Relaxed structures: Cmcm VB(111) on Fm-3m Cu(100)

3 cells of VB(111) on 8 of Cu(100), with [11-2] along [011]; the film is strained by +0.0% and −3.0% in the plane and +0.6% along its normal. The learned potential PET-MAD placed the film on the substrate, for up to three pairs of terminations. DFT then relaxed up to 6 Å on each side of the interface, with the rest of the substrate held and the rest of the film rigid, and the same atoms of each slab alone.

The interface (36 B, 56 Cu and 36 V atoms), relaxed in r2SCAN+rVV10:
128
Lattice="-5.0479 0 0 -2.5239 -10.0957 0 0 0 38.4" pbc="T T F"
Cu -5.048 -7.573 7.609
Cu -2.524 -7.573 7.609
Cu -5.048 -5.049 7.609
Cu -2.524 -5.049 7.609
Cu -5.048 -2.525 7.609
Cu -2.524 -2.525 7.609
Cu -2.524 -0.001 7.609
Cu 0 -0.001 7.609
Cu -6.311 -8.835 9.327
Cu -3.787 -8.835 9.327
Cu -6.311 -6.311 9.327
Cu -3.787 -6.311 9.327
Cu -3.787 -3.787 9.327
Cu -1.263 -3.787 9.327
Cu -3.787 -1.263 9.327
Cu -1.263 -1.263 9.327
Cu -5.047 -7.571 11.105
Cu -2.523 -7.571 11.105
Cu -5.047 -5.047 11.105
Cu -2.523 -5.047 11.105
Cu -5.047 -2.523 11.105
Cu -2.523 -2.523 11.105
Cu -2.523 0.001 11.105
Cu 0.001 0.001 11.105
Cu -6.31 -8.834 12.858
Cu -3.786 -8.834 12.858
Cu -6.31 -6.31 12.858
Cu -3.786 -6.31 12.858
Cu -3.786 -3.786 12.858
Cu -1.262 -3.786 12.858
Cu -3.786 -1.262 12.858
Cu -1.262 -1.262 12.858
Cu -5.042 -7.553 14.613
Cu -2.532 -7.54 14.588
Cu -2.539 -2.562 14.64
Cu -2.55 -0.003 14.61
Cu -0.033 -0.023 14.612
Cu -5.003 -5.024 14.664
Cu -2.49 -5.023 14.662
Cu -5.048 -2.554 14.674
Cu -6.388 -8.804 16.293
Cu -1.352 -1.306 16.338
Cu -3.8 -8.808 16.354
Cu -6.261 -6.301 16.363
Cu -3.719 -6.309 16.421
Cu -3.813 -1.247 16.412
Cu -3.69 -3.786 16.536
Cu -1.21 -3.817 16.557
Cu -5.224 -9.818 18.099
Cu -5.041 -7.456 18.052
Cu -0.265 -0.158 18.093
Cu -2.374 -5.311 18.195
Cu -4.98 -2.538 18.178
Cu -2.4 -7.927 18.4
Cu -2.488 -2.138 18.408
Cu -4.881 -5.016 18.481
B -5.655 -8.377 19.859
B -0.651 -1.606 19.862
B -3.15 -4.96 19.994
V -1.418 -3.698 20.118
V -3.946 -0.356 20.131
V -3.927 -7.008 20.155
V -3.981 -9.684 20.494
V -6.49 -6.331 20.491
V -3.997 -2.971 20.54
B -2.218 -8.409 20.578
B -4.751 -5.031 20.644
B -2.235 -1.688 20.585
B -7.343 -9.643 21.943
B -4.821 -6.275 21.969
B -2.293 -2.913 21.951
V -5.584 -8.355 22.095
V -3.056 -4.987 22.143
V -0.539 -1.624 22.099
V -3.104 -7.648 22.524
V -5.638 -4.281 22.543
V -3.109 -0.916 22.529
B -3.877 -9.715 22.698
B -6.401 -6.354 22.708
B -3.876 -2.983 22.721
B -6.457 -7.597 23.996
B -3.936 -4.226 24.008
B -1.411 -0.864 23.994
V -7.222 -9.669 24.164
V -4.7 -6.304 24.176
V -2.172 -2.933 24.172
V -4.751 -8.959 24.587
V -2.228 -5.596 24.592
V -4.754 -2.225 24.594
B -2.991 -7.66 24.766
B -5.515 -4.295 24.766
B -2.991 -0.93 24.766
B -3.053 -8.911 26.054
B -5.577 -5.545 26.054
B -3.053 -2.18 26.054
V -6.345 -7.619 26.226
V -3.821 -4.254 26.226
V -1.297 -0.888 26.226
V -3.873 -6.908 26.644
V -1.349 -3.542 26.644
V -3.873 -0.177 26.644
B -4.637 -8.981 26.811
B -2.113 -5.615 26.811
B -4.637 -2.25 26.811
B -2.177 -6.86 28.1
B -4.701 -3.495 28.1
B -2.177 -0.13 28.1
V -2.941 -8.931 28.282
V -5.465 -5.566 28.282
V -2.941 -2.201 28.282
V -5.518 -8.219 28.682
V -2.994 -4.854 28.682
V -0.47 -1.488 28.682
B -3.755 -6.939 28.867
B -1.231 -3.574 28.867
B -3.755 -0.209 28.867
B -3.827 -8.158 30.266
V -2.052 -6.874 30.276
B -1.303 -4.793 30.266
V -4.575 -3.509 30.276
B -3.827 -1.428 30.266
V -2.051 -0.144 30.276
V -7.143 -9.525 30.672
V -4.619 -6.16 30.672
V -2.095 -2.794 30.672
B -5.45 -8.229 30.883
B -2.926 -4.864 30.883
B -0.402 -1.498 30.883

The strained slab of Cmcm VB(111) alone (36 B and 36 V atoms), relaxed in r2SCAN+rVV10:
72
Lattice="-5.0479 0 0 -2.5239 -10.0957 0 0 0 24" pbc="T T F"
B -5.692 -8.33 6.517
B -3.168 -4.965 6.517
B -0.644 -1.6 6.517
V -3.993 -7.037 6.678
V -1.468 -3.672 6.678
V -3.992 -0.306 6.678
V -4.031 -9.683 7.138
B -2.264 -8.396 7.109
V -6.555 -6.317 7.138
B -4.788 -5.031 7.109
V -4.031 -2.952 7.138
B -2.264 -1.666 7.109
B -7.367 -9.634 8.523
B -4.843 -6.269 8.523
B -2.319 -2.903 8.523
V -5.604 -8.349 8.706
V -3.08 -4.984 8.706
V -0.556 -1.618 8.706
V -3.135 -7.645 9.115
V -5.659 -4.279 9.115
V -3.135 -0.914 9.115
B -3.894 -9.714 9.309
B -6.418 -6.348 9.309
B -3.894 -2.983 9.309
B -6.48 -7.593 10.589
B -3.956 -4.228 10.589
B -1.432 -0.863 10.589
V -7.238 -9.667 10.756
V -4.714 -6.302 10.756
V -2.19 -2.936 10.756
V -4.773 -8.959 11.182
V -2.249 -5.593 11.182
V -4.773 -2.228 11.182
B -3.01 -7.66 11.355
B -5.534 -4.295 11.355
B -3.01 -0.93 11.355
B -3.072 -8.911 12.644
B -5.596 -5.545 12.644
B -3.072 -2.18 12.644
V -6.363 -7.619 12.815
V -3.84 -4.253 12.815
V -1.316 -0.888 12.815
V -3.892 -6.907 13.233
V -1.368 -3.542 13.233
V -3.892 -0.177 13.233
B -4.656 -8.98 13.4
B -2.132 -5.615 13.4
B -4.656 -2.25 13.4
B -2.196 -6.86 14.689
B -4.72 -3.495 14.689
B -2.196 -0.13 14.689
V -2.96 -8.931 14.871
V -5.484 -5.566 14.871
V -2.96 -2.201 14.871
V -5.536 -8.219 15.271
V -3.012 -4.853 15.271
V -0.488 -1.488 15.271
B -3.774 -6.939 15.456
B -1.25 -3.574 15.456
B -3.774 -0.209 15.456
B -3.846 -8.158 16.855
V -2.07 -6.874 16.865
B -1.322 -4.793 16.855
V -4.594 -3.509 16.865
B -3.846 -1.428 16.855
V -2.07 -0.143 16.865
V -7.162 -9.524 17.261
V -4.638 -6.159 17.261
V -2.114 -2.794 17.261
B -5.468 -8.229 17.473
B -2.944 -4.864 17.473
B -0.421 -1.498 17.473
